Relaxed structures from a DFT study of AlMe3 adsorbed on fluorinated β-Ga2O3(010), with 2.9 terminal F and 8.7 bridging F per nm²

They can include metastable forms and reference structures, such as a clean host or a free molecule. Learned potentials proposed many of the starting structures, and made any amorphous part.

A slab (AlC3F32Ga48H9O56), relaxed in r2SCAN+rVV10 with the first 48 atoms held:
149
Lattice="11.595 0 0 -2.9132 11.8541 0 0 0 31" pbc="T T F"
F 0.421 1.846 5.002
F 6.207 1.847 5.006
F 2.45 10.017 5.001
F 8.243 10.016 5
F 1.438 5.93 5.186
F 7.235 5.929 5.186
F 4.337 5.929 5.371
F 10.134 5.93 5.371
Ga 0.072 5.023 6.224
Ga 5.868 5.022 6.224
Ga 2.802 6.839 6.224
Ga 8.6 6.838 6.224
F 1.545 0.019 6.572
F 7.342 0.02 6.572
Ga 1.179 1.976 6.566
Ga 6.975 1.976 6.567
O 1.456 3.825 6.609
F 4.438 3.794 6.647
O 7.253 3.825 6.608
F 10.237 3.793 6.646
O 1.418 8.035 6.608
O 7.216 8.034 6.609
F -1.565 8.067 6.646
F 4.232 8.066 6.645
Ga 1.692 9.885 6.566
Ga 7.489 9.884 6.566
F 1.327 11.842 6.574
F 7.125 11.844 6.573
O 0.003 5.939 7.832
O 2.871 5.923 7.832
O 5.801 5.938 7.832
O 8.669 5.922 7.832
O 2.711 2.022 7.922
O 8.508 2.022 7.923
Ga 2.882 4.02 7.894
Ga 8.68 4.019 7.893
Ga -0.009 7.841 7.893
Ga 5.79 7.84 7.894
O 0.161 9.838 7.921
O 5.959 9.839 7.92
Ga 4.268 1.071 8.055
Ga 10.066 1.071 8.054
O 0.104 1.823 8.086
O 5.9 1.823 8.087
O 2.77 10.037 8.085
O 8.567 10.038 8.085
Ga -1.396 10.79 8.053
Ga 4.402 10.79 8.053
Ga 5.76 4.839 9.315
Ga -0.04 4.854 9.327
Ga 2.902 7.02 9.31
Ga 8.716 7.013 9.319
O 4.153 3.963 9.376
O 9.954 3.964 9.376
O -1.277 7.898 9.378
O 4.51 7.897 9.369
O 7.328 3.836 9.472
O 1.535 3.854 9.466
O 1.343 8.033 9.474
O 7.13 8.006 9.458
Ga 7.324 10 9.547
O 4.259 0.081 9.609
O 10.062 0.051 9.579
Ga 7.135 1.843 9.571
Ga 1.341 1.863 9.56
Ga 1.536 10.027 9.57
O -1.399 11.807 9.579
O 4.417 11.783 9.605
O 8.619 5.975 10.843
Ga 2.969 4.078 10.889
Ga 8.779 4.058 10.896
O 0.079 5.891 10.856
O 5.844 5.853 10.866
O 2.826 5.999 10.851
Ga -0.098 7.808 10.903
Ga 5.695 7.767 10.861
O 2.773 2.088 10.992
O 8.585 2.069 10.991
O 0.079 9.8 10.983
O 5.878 9.764 11.003
O 8.511 9.873 11.05
Ga 10.154 1.072 11.118
O 5.985 1.903 11.097
O 0.153 1.97 11.069
O 2.684 9.953 11.109
Ga -1.496 10.789 11.116
Ga 4.346 1.082 11.189
Ga 4.308 10.792 11.172
O 4.209 4.095 12.37
O 10.025 4.154 12.377
Ga 5.857 4.796 12.373
Ga 0.058 4.91 12.406
Ga 2.806 7.03 12.36
Ga 8.676 6.957 12.388
O -1.307 7.731 12.388
O 4.451 7.775 12.368
O 1.603 3.944 12.51
O 7.436 3.914 12.504
O 7.092 7.881 12.454
O 1.271 7.993 12.517
Ga 7.257 9.923 12.516
O 1.382 -0.001 12.611
Ga 1.412 1.909 12.556
Ga 7.227 1.868 12.606
Ga 1.386 10.024 12.581
O 7.17 11.822 12.593
O 4.255 0.063 12.72
O 4.371 11.79 12.742
F -0.127 2.143 13.79
O 8.676 2.123 13.837
F 5.751 2.176 13.755
F 2.821 5.95 13.844
Ga 5.647 7.796 13.774
F 8.751 9.654 13.775
F 2.936 9.866 13.835
O 2.771 2.136 13.865
Ga 3.098 3.964 13.869
Ga 8.941 3.963 13.881
F 5.875 5.906 13.887
F 8.539 5.913 13.888
F 0.123 5.968 13.912
Ga -0.238 7.93 13.946
O 5.958 9.605 13.913
O -0.023 9.778 13.856
Ga 10.035 0.917 14.195
Ga -1.497 10.908 14.213
Ga 4.585 10.762 14.297
Ga 4.1 0.964 14.408
H 1.875 7.938 14.942
F 8.463 11.795 15.058
F 8.688 0.025 15.252
F -1.301 7.789 15.337
F 2.377 0.003 15.394
F 4.749 7.629 15.41
F 9.657 4.112 15.467
F 3.803 4.169 15.458
C 5.048 0.613 16.048
H 6.123 0.776 15.958
C 1.823 8.033 16.032
F 4.104 10.087 16.017
H 1.118 8.827 16.29
H 1.449 7.093 16.443
H 1.919 11.466 16.413
Al 3.654 8.444 16.606
H 4.668 1.337 16.77
C 4.382 8.214 18.377
H 5.443 8.476 18.421
H 4.288 7.18 18.717
H 3.866 8.838 19.112

A slab (AlC3F32Ga48H9O56), relaxed in r2SCAN+rVV10 with the first 48 atoms held:
149
Lattice="11.595 0 0 -2.9132 11.8541 0 0 0 31" pbc="T T F"
F 0.421 1.846 5.002
F 6.207 1.847 5.006
F 2.45 10.017 5.001
F 8.243 10.016 5
F 1.438 5.93 5.186
F 7.235 5.929 5.186
F 4.337 5.929 5.371
F 10.134 5.93 5.371
Ga 0.072 5.023 6.224
Ga 5.868 5.022 6.224
Ga 2.802 6.839 6.224
Ga 8.6 6.838 6.224
F 1.545 0.019 6.572
F 7.342 0.02 6.572
Ga 1.179 1.976 6.566
Ga 6.975 1.976 6.567
O 1.456 3.825 6.609
F 4.438 3.794 6.647
O 7.253 3.825 6.608
F 10.237 3.793 6.646
O 1.418 8.035 6.608
O 7.216 8.034 6.609
F -1.565 8.067 6.646
F 4.232 8.066 6.645
Ga 1.692 9.885 6.566
Ga 7.489 9.884 6.566
F 1.327 11.842 6.574
F 7.125 11.844 6.573
O 0.003 5.939 7.832
O 2.871 5.923 7.832
O 5.801 5.938 7.832
O 8.669 5.922 7.832
O 2.711 2.022 7.922
O 8.508 2.022 7.923
Ga 2.882 4.02 7.894
Ga 8.68 4.019 7.893
Ga -0.009 7.841 7.893
Ga 5.79 7.84 7.894
O 0.161 9.838 7.921
O 5.959 9.839 7.92
Ga 4.268 1.071 8.055
Ga 10.066 1.071 8.054
O 0.104 1.823 8.086
O 5.9 1.823 8.087
O 2.77 10.037 8.085
O 8.567 10.038 8.085
Ga -1.396 10.79 8.053
Ga 4.402 10.79 8.053
Ga 5.76 4.839 9.315
Ga -0.041 4.854 9.327
Ga 2.902 7.02 9.309
Ga 8.716 7.013 9.319
O 4.153 3.963 9.376
O 9.954 3.964 9.376
O -1.277 7.898 9.378
O 4.51 7.897 9.369
O 7.328 3.836 9.472
O 1.535 3.854 9.466
O 1.343 8.033 9.474
O 7.13 8.006 9.458
Ga 7.323 10 9.547
O 4.259 0.081 9.608
O 10.062 0.051 9.579
Ga 7.135 1.843 9.571
Ga 1.341 1.863 9.56
Ga 1.535 10.027 9.57
O -1.399 11.807 9.579
O 4.417 11.783 9.605
O 2.826 5.998 10.85
O 8.619 5.975 10.844
Ga 2.969 4.078 10.889
Ga 8.779 4.058 10.896
O 0.079 5.891 10.857
O 5.844 5.853 10.866
Ga -0.098 7.808 10.904
Ga 5.695 7.767 10.861
O 2.773 2.088 10.992
O 8.585 2.069 10.991
O 0.078 9.8 10.983
O 5.878 9.764 11.003
O 8.51 9.872 11.05
Ga 10.154 1.072 11.118
O 5.984 1.903 11.097
O 0.153 1.97 11.068
O 2.684 9.953 11.109
Ga -1.496 10.788 11.116
Ga 4.345 1.082 11.189
Ga 4.308 10.792 11.172
O 4.209 4.094 12.37
O 10.025 4.154 12.377
Ga 5.856 4.796 12.373
Ga 0.057 4.91 12.406
Ga 2.806 7.03 12.359
Ga 8.676 6.958 12.389
O -1.307 7.73 12.389
O 4.45 7.775 12.367
O 1.602 3.943 12.511
O 7.435 3.914 12.504
O 7.091 7.88 12.455
O 1.271 7.992 12.516
Ga 7.256 9.922 12.516
O 1.381 -0.001 12.611
Ga 1.412 1.909 12.556
Ga 7.226 1.868 12.606
Ga 1.385 10.024 12.58
O 7.17 11.822 12.593
O 4.254 0.063 12.72
O 4.371 11.79 12.742
F -0.128 2.143 13.79
O 8.675 2.123 13.837
F 5.751 2.175 13.755
F 2.821 5.949 13.843
Ga 5.646 7.796 13.774
F 8.75 9.654 13.775
F 2.935 9.866 13.835
O 2.771 2.136 13.865
Ga 3.098 3.963 13.868
Ga 8.941 3.963 13.881
F 5.873 5.906 13.888
F 8.538 5.912 13.888
F 0.123 5.968 13.913
Ga -0.237 7.93 13.948
O 5.957 9.605 13.913
O -0.024 9.779 13.854
Ga 10.034 0.917 14.195
Ga -1.498 10.908 14.212
Ga 4.584 10.762 14.297
Ga 4.099 0.964 14.408
H 1.875 7.93 14.932
F 8.461 11.795 15.058
F 8.687 0.025 15.252
F -1.305 7.79 15.335
F 2.376 0.002 15.394
F 4.744 7.629 15.409
F 9.656 4.112 15.467
F 3.803 4.169 15.458
C 5.046 0.611 16.049
H 6.121 0.773 15.96
C 1.814 8.04 16.021
F 4.102 10.087 16.017
H 1.117 8.846 16.262
H 1.428 7.11 16.442
H 1.915 11.466 16.414
Al 3.645 8.444 16.602
H 4.666 1.337 16.77
C 4.36 8.205 18.377
H 5.405 8.517 18.445
H 4.311 7.158 18.686
H 3.802 8.781 19.12

A slab (AlC3F32Ga48H9O56), relaxed in r2SCAN+rVV10 with the first 48 atoms held:
149
Lattice="11.595 0 0 -2.9132 11.8541 0 0 0 31" pbc="T T F"
F 0.421 1.846 5.002
F 6.207 1.847 5.006
F 2.45 10.017 5.001
F 8.243 10.016 5
F 1.438 5.93 5.186
F 7.235 5.929 5.186
F 4.337 5.929 5.371
F 10.134 5.93 5.371
Ga 0.072 5.023 6.224
Ga 5.868 5.022 6.224
Ga 2.802 6.839 6.224
Ga 8.6 6.838 6.224
F 1.545 0.019 6.572
F 7.342 0.02 6.572
Ga 1.179 1.976 6.566
Ga 6.975 1.976 6.567
O 1.456 3.825 6.609
F 4.438 3.794 6.647
O 7.253 3.825 6.608
F 10.237 3.793 6.646
O 1.418 8.035 6.608
O 7.216 8.034 6.609
F -1.565 8.067 6.646
F 4.232 8.066 6.645
Ga 1.692 9.885 6.566
Ga 7.489 9.884 6.566
F 1.327 11.842 6.574
F 7.125 11.844 6.573
O 0.003 5.939 7.832
O 2.871 5.923 7.832
O 5.801 5.938 7.832
O 8.669 5.922 7.832
O 2.711 2.022 7.922
O 8.508 2.022 7.923
Ga 2.882 4.02 7.894
Ga 8.68 4.019 7.893
Ga -0.009 7.841 7.893
Ga 5.79 7.84 7.894
O 0.161 9.838 7.921
O 5.959 9.839 7.92
Ga 4.268 1.071 8.055
Ga 10.066 1.071 8.054
O 0.104 1.823 8.086
O 5.9 1.823 8.087
O 2.77 10.037 8.085
O 8.567 10.038 8.085
Ga -1.396 10.79 8.053
Ga 4.402 10.79 8.053
O 9.981 3.929 9.341
Ga -0.031 4.844 9.309
Ga 5.769 4.842 9.309
Ga 2.921 7.015 9.334
O 7.333 3.826 9.448
O 4.157 3.971 9.378
Ga 8.69 7 9.351
O -1.302 7.902 9.353
O 4.522 7.903 9.394
O 1.542 3.848 9.479
O 1.333 8.016 9.478
O 7.133 8.027 9.479
O 4.26 0.048 9.589
O 10.059 0.061 9.585
Ga 7.129 1.846 9.57
Ga 1.349 1.853 9.556
Ga 1.547 9.993 9.569
Ga 7.331 10.003 9.569
O -1.377 11.796 9.588
O 4.406 11.793 9.592
Ga 8.798 4.054 10.829
O 0.075 5.876 10.848
O 5.842 5.881 10.832
O 8.615 5.942 10.843
Ga 2.984 4.088 10.89
O 2.814 6.007 10.889
Ga -0.166 7.778 10.861
Ga 5.717 7.797 10.933
O 2.799 2.082 10.987
O 8.59 2.07 10.997
O 0.08 9.759 11.027
O 5.89 9.793 11.025
Ga 4.362 1.061 11.137
Ga 10.17 1.075 11.126
O 0.191 1.936 11.084
O 5.968 1.922 11.094
O 2.716 9.906 11.099
O 8.488 9.961 11.099
Ga -1.484 10.784 11.132
Ga 4.32 10.802 11.151
O 10.062 4.014 12.309
O -1.427 7.694 12.328
O 7.327 3.89 12.4
O 4.187 4.115 12.39
Ga 0.051 4.846 12.36
Ga 5.802 4.887 12.353
Ga 2.873 7.026 12.43
O 4.525 7.712 12.446
O 1.602 3.905 12.539
O 7.108 7.907 12.53
O 1.494 0.005 12.632
Ga 1.469 1.905 12.55
Ga 7.271 1.956 12.592
Ga 8.589 6.679 12.605
O 1.274 7.948 12.555
Ga 1.433 9.928 12.581
Ga 7.255 9.939 12.593
O 1.41 11.82 12.64
O 10.119 0.049 12.663
O 7.3 0.051 12.655
Ga 8.771 4.35 13.687
Ga -0.305 7.886 13.748
O 2.894 2.096 13.838
F 5.69 2.147 13.829
F 2.997 9.731 13.806
F 8.804 9.73 13.844
F -0.066 2.198 13.859
Ga 3.094 3.96 13.891
F 5.891 5.832 13.916
F 0.031 5.947 13.888
F 2.728 5.916 13.885
O 5.854 9.748 13.906
O 8.69 2.411 13.959
Ga 5.713 7.856 13.968
O -0.027 9.689 13.954
Ga 4.282 0.906 14.23
Ga 10.018 1.084 14.189
Ga 4.454 10.931 14.228
Ga -1.395 10.982 14.252
F 0.042 0.047 15.087
F 2.909 11.852 15.091
F 8.695 0.128 15.214
F 7.554 7.423 15.24
F -1.357 7.559 15.32
F 0.022 11.844 15.278
F 4.7 7.735 15.401
F 3.582 4.1 15.562
F 9.098 5.073 15.609
H 6.35 3.807 15.677
Al 8.857 6.736 16.111
C 6.453 3.731 16.762
H 7.504 3.539 16.989
H 5.885 2.85 17.07
H 6.415 5.892 17.076
H 4.867 5.115 17.255
C 5.93 4.985 17.447
C 8.97 7 18.009
H -1.595 7.169 18.333
H 8.38 7.863 18.329
H 6.09 4.947 18.526
H 8.592 6.134 18.556

A slab (AlC3F32Ga48H9O56), relaxed in r2SCAN+rVV10 with the first 48 atoms held:
149
Lattice="11.595 0 0 -2.9132 11.8541 0 0 0 31" pbc="T T F"
F 0.421 1.846 5.002
F 6.207 1.847 5.006
F 2.45 10.017 5.001
F 8.243 10.016 5
F 1.438 5.93 5.186
F 7.235 5.929 5.186
F 4.337 5.929 5.371
F 10.134 5.93 5.371
Ga 0.072 5.023 6.224
Ga 5.868 5.022 6.224
Ga 2.802 6.839 6.224
Ga 8.6 6.838 6.224
F 1.545 0.019 6.572
F 7.342 0.02 6.572
Ga 1.179 1.976 6.566
Ga 6.975 1.976 6.567
O 1.456 3.825 6.609
F 4.438 3.794 6.647
O 7.253 3.825 6.608
F 10.237 3.793 6.646
O 1.418 8.035 6.608
O 7.216 8.034 6.609
F -1.565 8.067 6.646
F 4.232 8.066 6.645
Ga 1.692 9.885 6.566
Ga 7.489 9.884 6.566
F 1.327 11.842 6.574
F 7.125 11.844 6.573
O 0.003 5.939 7.832
O 2.871 5.923 7.832
O 5.801 5.938 7.832
O 8.669 5.922 7.832
O 2.711 2.022 7.922
O 8.508 2.022 7.923
Ga 2.882 4.02 7.894
Ga 8.68 4.019 7.893
Ga -0.009 7.841 7.893
Ga 5.79 7.84 7.894
O 0.161 9.838 7.921
O 5.959 9.839 7.92
Ga 4.268 1.071 8.055
Ga 10.066 1.071 8.054
O 0.104 1.823 8.086
O 5.9 1.823 8.087
O 2.77 10.037 8.085
O 8.567 10.038 8.085
Ga -1.396 10.79 8.053
Ga 4.402 10.79 8.053
Ga -0.037 4.851 9.32
Ga 5.764 4.851 9.321
Ga 2.916 7.004 9.339
Ga 8.703 7.02 9.313
O 4.152 3.98 9.376
O 9.959 3.963 9.371
O -1.281 7.893 9.373
O 4.522 7.883 9.399
O 7.337 3.848 9.465
O 1.537 3.854 9.471
O 1.34 8.01 9.47
O 7.131 8.013 9.472
O 4.267 0.059 9.588
O 10.056 0.053 9.582
Ga 1.341 1.855 9.559
Ga 7.14 1.858 9.557
Ga 1.538 10.001 9.561
Ga 7.327 9.993 9.562
O -1.39 11.796 9.588
O 4.401 11.799 9.589
O 8.621 5.986 10.846
Ga 2.971 4.091 10.888
Ga 8.786 4.075 10.886
O 0.073 5.872 10.862
O 5.87 5.862 10.866
O 2.825 6.014 10.903
Ga -0.098 7.781 10.882
Ga 5.682 7.777 10.944
O 2.781 2.082 10.975
O 8.589 2.082 10.976
O 0.087 9.773 10.986
O 5.872 9.777 10.99
Ga 4.358 1.093 11.122
Ga 10.155 1.072 11.121
O 0.161 1.954 11.073
O 5.964 1.971 11.07
O 2.708 9.886 11.083
O 8.493 9.903 11.084
Ga -1.494 10.771 11.127
Ga 4.304 10.781 11.134
O 4.209 4.072 12.35
O 10.021 4.12 12.371
Ga 5.838 4.834 12.381
Ga 0.061 4.868 12.398
Ga 8.626 7.01 12.364
O -1.334 7.751 12.357
Ga 1.44 1.909 12.545
Ga 7.244 1.921 12.547
O 1.598 3.889 12.517
O 7.414 3.907 12.511
Ga 2.875 7.028 12.456
O 4.54 7.691 12.492
O 7.079 7.957 12.502
O 1.452 0.009 12.618
O 4.316 0.002 12.611
O 7.244 0.028 12.618
O 1.284 7.95 12.559
Ga 7.191 9.943 12.56
Ga 1.416 9.952 12.554
O 7.204 11.845 12.619
F -0.115 2.145 13.817
O 8.671 2.117 13.834
F 5.675 2.158 13.796
F 8.559 5.93 13.848
F 8.763 9.721 13.82
O -0.012 9.755 13.845
F 2.934 9.783 13.812
O 5.742 9.759 13.843
O 2.856 2.1 13.852
Ga 3.138 3.941 13.869
Ga 8.921 3.968 13.87
F 2.695 5.847 13.861
F 5.797 5.79 13.919
F 0.052 5.939 13.891
Ga -0.263 7.904 13.874
Ga 5.695 7.86 14.052
Ga 4.251 0.915 14.216
Ga 10.055 0.921 14.212
Ga -1.395 10.95 14.222
Ga 4.395 10.969 14.226
F -0.002 0.004 15.086
F 5.784 0.049 15.092
F 3.948 7.717 15.156
F 8.71 0.03 15.263
F -0.02 11.852 15.268
F -1.04 7.78 15.442
H 7.772 7.836 15.432
F 3.847 4.093 15.466
F 9.558 4.134 15.489
C 6.74 7.662 15.755
H 6.743 6.667 16.204
H 6.642 8.447 16.525
Al 4.574 7.886 16.774
H 3.357 10.122 16.904
H 5.101 10.431 16.899
H 4.607 5.407 17.318
C 4.325 9.754 17.266
C 4.487 6.325 17.897
H 3.516 6.264 18.399
H 4.307 9.893 18.351
H 5.248 6.341 18.681

A slab (AlC3F32Ga48H9O56), relaxed in r2SCAN+rVV10 with the first 48 atoms held:
149
Lattice="11.595 0 0 -2.9132 11.8541 0 0 0 31" pbc="T T F"
F 0.421 1.846 5.002
F 6.207 1.847 5.006
F 2.45 10.017 5.001
F 8.243 10.016 5
F 1.438 5.93 5.186
F 7.235 5.929 5.186
F 4.337 5.929 5.371
F 10.134 5.93 5.371
Ga 0.072 5.023 6.224
Ga 5.868 5.022 6.224
Ga 2.802 6.839 6.224
Ga 8.6 6.838 6.224
F 1.545 0.019 6.572
F 7.342 0.02 6.572
Ga 1.179 1.976 6.566
Ga 6.975 1.976 6.567
O 1.456 3.825 6.609
F 4.438 3.794 6.647
O 7.253 3.825 6.608
F 10.237 3.793 6.646
O 1.418 8.035 6.608
O 7.216 8.034 6.609
F -1.565 8.067 6.646
F 4.232 8.066 6.645
Ga 1.692 9.885 6.566
Ga 7.489 9.884 6.566
F 1.327 11.842 6.574
F 7.125 11.844 6.573
O 0.003 5.939 7.832
O 2.871 5.923 7.832
O 5.801 5.938 7.832
O 8.669 5.922 7.832
O 2.711 2.022 7.922
O 8.508 2.022 7.923
Ga 2.882 4.02 7.894
Ga 8.68 4.019 7.893
Ga -0.009 7.841 7.893
Ga 5.79 7.84 7.894
O 0.161 9.838 7.921
O 5.959 9.839 7.92
Ga 4.268 1.071 8.055
Ga 10.066 1.071 8.054
O 0.104 1.823 8.086
O 5.9 1.823 8.087
O 2.77 10.037 8.085
O 8.567 10.038 8.085
Ga -1.396 10.79 8.053
Ga 4.402 10.79 8.053
Ga -0.045 4.847 9.319
Ga 5.77 4.841 9.31
Ga 2.912 7.022 9.314
Ga 8.712 7.007 9.327
O 4.161 3.964 9.37
O 9.948 3.963 9.378
O -1.283 7.897 9.376
O 4.518 7.898 9.376
Ga 1.349 1.861 9.547
O 7.328 3.829 9.475
O 1.541 3.856 9.458
O 1.343 8.025 9.472
O 7.137 8.007 9.466
O 4.254 0.076 9.606
O 10.07 0.054 9.579
Ga 7.136 1.834 9.57
Ga 1.537 10.017 9.571
Ga 7.331 9.998 9.561
O -1.391 11.81 9.578
O 4.412 11.779 9.607
O 0.052 5.886 10.844
Ga 2.976 4.094 10.861
Ga 8.769 4.053 10.903
O 5.846 5.863 10.851
O 2.827 6.008 10.866
O 8.592 5.97 10.857
Ga -0.108 7.803 10.896
Ga 5.702 7.783 10.889
O 0.161 1.988 11.05
O 2.793 2.097 11.004
O 8.593 2.06 10.983
O 0.087 9.791 10.991
O 5.899 9.773 10.992
Ga 10.168 1.072 11.117
O 5.988 1.907 11.109
O 8.518 9.891 11.069
O 2.687 9.957 11.097
Ga -1.483 10.789 11.118
Ga 4.364 1.069 11.173
Ga 4.326 10.778 11.188
O 4.22 4.086 12.369
O 9.978 4.13 12.388
Ga 5.865 4.831 12.361
Ga -0.005 4.903 12.388
Ga 8.614 6.951 12.406
Ga 2.815 7.066 12.372
O -1.354 7.707 12.377
O 4.462 7.766 12.37
Ga 1.415 1.938 12.516
O 7.4 3.868 12.516
O 1.58 3.981 12.455
O 1.236 7.947 12.504
O 7.069 7.917 12.511
O 1.502 0.039 12.593
O 10.203 0.007 12.612
Ga 7.286 1.836 12.58
Ga 1.445 9.992 12.606
Ga 7.26 9.952 12.556
O 4.3 0.07 12.742
O 4.418 11.797 12.719
F 5.735 1.993 13.833
F -0.079 2.208 13.775
Ga 3.024 4.065 13.774
F 5.851 5.911 13.844
O -0.004 9.738 13.838
F 2.92 9.687 13.756
F 8.799 9.718 13.791
O 8.694 2.082 13.856
O 2.714 2.256 13.913
Ga 8.908 3.931 13.946
F 0.132 5.948 13.888
F 8.548 5.893 13.912
F 2.797 5.956 13.887
Ga -0.27 7.898 13.882
Ga 5.573 7.897 13.869
O 5.9 9.725 13.865
Ga 10.168 0.953 14.213
Ga -1.363 10.944 14.195
Ga 4.087 1.099 14.297
Ga 4.572 10.897 14.407
H 6.795 3.882 14.929
F 0.211 0.066 15.058
F 9.972 4.07 15.337
F -0.015 11.836 15.253
F 9.21 0.004 15.395
F 3.916 4.234 15.414
F -0.986 7.749 15.467
F 4.869 7.692 15.458
F 4.568 1.778 16.015
C 6.844 3.84 16.023
H 2.552 11.089 15.96
C 3.625 11.257 16.047
H 7.563 3.072 16.319
H 6.753 0.407 16.403
H 7.195 4.804 16.395
Al 5.017 3.421 16.605
H 4.01 10.54 16.774
H 3.242 3.372 18.433
C 4.299 3.644 18.382
H 4.387 4.679 18.721
H 4.827 3.024 19.112

A slab (AlC3F32Ga48H9O56), relaxed in r2SCAN+rVV10 with the first 48 atoms held:
149
Lattice="11.595 0 0 -2.9132 11.8541 0 0 0 31" pbc="T T F"
F 0.421 1.846 5.002
F 6.207 1.847 5.006
F 2.45 10.017 5.001
F 8.243 10.016 5
F 1.438 5.93 5.186
F 7.235 5.929 5.186
F 4.337 5.929 5.371
F 10.134 5.93 5.371
Ga 0.072 5.023 6.224
Ga 5.868 5.022 6.224
Ga 2.802 6.839 6.224
Ga 8.6 6.838 6.224
F 1.545 0.019 6.572
F 7.342 0.02 6.572
Ga 1.179 1.976 6.566
Ga 6.975 1.976 6.567
O 1.456 3.825 6.609
F 4.438 3.794 6.647
O 7.253 3.825 6.608
F 10.237 3.793 6.646
O 1.418 8.035 6.608
O 7.216 8.034 6.609
F -1.565 8.067 6.646
F 4.232 8.066 6.645
Ga 1.692 9.885 6.566
Ga 7.489 9.884 6.566
F 1.327 11.842 6.574
F 7.125 11.844 6.573
O 0.003 5.939 7.832
O 2.871 5.923 7.832
O 5.801 5.938 7.832
O 8.669 5.922 7.832
O 2.711 2.022 7.922
O 8.508 2.022 7.923
Ga 2.882 4.02 7.894
Ga 8.68 4.019 7.893
Ga -0.009 7.841 7.893
Ga 5.79 7.84 7.894
O 0.161 9.838 7.921
O 5.959 9.839 7.92
Ga 4.268 1.071 8.055
Ga 10.066 1.071 8.054
O 0.104 1.823 8.086
O 5.9 1.823 8.087
O 2.77 10.037 8.085
O 8.567 10.038 8.085
Ga -1.396 10.79 8.053
Ga 4.402 10.79 8.053
Ga 5.76 4.839 9.314
Ga -0.04 4.854 9.327
Ga 2.902 7.02 9.31
Ga 8.716 7.013 9.319
O 4.154 3.963 9.376
O 9.954 3.964 9.376
O -1.277 7.898 9.378
O 4.51 7.897 9.369
O 7.328 3.836 9.472
O 1.535 3.854 9.466
O 1.343 8.033 9.474
O 7.13 8.006 9.458
Ga 7.323 10 9.547
O 4.259 0.081 9.609
O 10.062 0.051 9.579
Ga 7.135 1.843 9.571
Ga 1.341 1.863 9.56
Ga 1.536 10.027 9.57
O -1.399 11.807 9.579
O 4.417 11.783 9.605
O 8.619 5.975 10.843
Ga 2.969 4.078 10.889
Ga 8.78 4.058 10.896
O 0.079 5.891 10.857
O 5.844 5.853 10.866
O 2.826 5.998 10.85
Ga -0.098 7.808 10.903
Ga 5.695 7.767 10.861
O 2.773 2.088 10.992
O 8.585 2.069 10.991
O 0.078 9.8 10.983
O 5.878 9.763 11.003
O 8.51 9.873 11.05
Ga 10.154 1.072 11.118
O 5.985 1.903 11.097
O 0.153 1.97 11.069
O 2.684 9.953 11.109
Ga -1.496 10.789 11.116
Ga 4.346 1.082 11.189
Ga 4.308 10.792 11.172
O 4.209 4.095 12.369
O 10.025 4.154 12.377
Ga 5.856 4.796 12.372
Ga 0.058 4.91 12.406
Ga 2.806 7.03 12.36
Ga 8.676 6.957 12.388
O -1.308 7.731 12.388
O 4.451 7.775 12.368
O 1.603 3.944 12.51
O 7.435 3.914 12.504
O 7.091 7.88 12.454
O 1.271 7.993 12.517
Ga 7.257 9.922 12.515
O 1.381 -0.001 12.611
Ga 1.412 1.909 12.556
Ga 7.227 1.868 12.605
Ga 1.386 10.025 12.58
O 7.17 11.822 12.593
O 4.254 0.063 12.72
O 4.372 11.79 12.742
F -0.128 2.143 13.791
O 8.676 2.123 13.837
F 5.752 2.174 13.755
F 2.821 5.949 13.844
Ga 5.646 7.796 13.774
F 8.75 9.653 13.775
F 2.936 9.867 13.835
O 2.771 2.136 13.865
Ga 3.098 3.964 13.869
Ga 8.941 3.963 13.881
F 5.874 5.906 13.887
F 8.539 5.913 13.888
F 0.124 5.968 13.912
Ga -0.238 7.93 13.946
O 5.957 9.605 13.913
O -0.023 9.779 13.856
Ga 10.034 0.917 14.195
Ga -1.497 10.908 14.213
Ga 4.585 10.762 14.297
Ga 4.099 0.964 14.408
H 1.874 7.952 14.938
F 8.462 11.795 15.058
F 8.688 0.025 15.252
F -1.3 7.788 15.338
F 2.376 0.003 15.394
F 4.75 7.628 15.411
F 9.655 4.112 15.468
F 3.806 4.169 15.457
C 5.047 0.611 16.049
H 6.12 0.777 15.96
C 1.823 8.033 16.03
F 4.104 10.086 16.016
H 1.116 8.821 16.296
H 1.453 7.088 16.431
H 1.919 11.462 16.409
Al 3.654 8.444 16.606
H 4.663 1.332 16.772
C 4.377 8.215 18.379
H 5.43 8.5 18.434
H 4.302 7.176 18.71
H 3.84 8.82 19.115

The free adsorbate (AlC3H9), relaxed in r2SCAN+rVV10:
13
AlC3H9
Al -0.002 -0.001 0.001
C -0.853 -1.567 0.798
H -1.76 -1.34 1.361
H -0.17 -2.098 1.469
H -1.127 -2.293 0.024
C 1.723 -0.179 -0.899
H 1.643 0.096 -1.956
H 2.142 -1.186 -0.855
H 2.464 0.505 -0.472
C -0.871 1.745 0.102
H -0.382 2.516 -0.498
H -1.918 1.695 -0.211
H -0.889 2.106 1.136
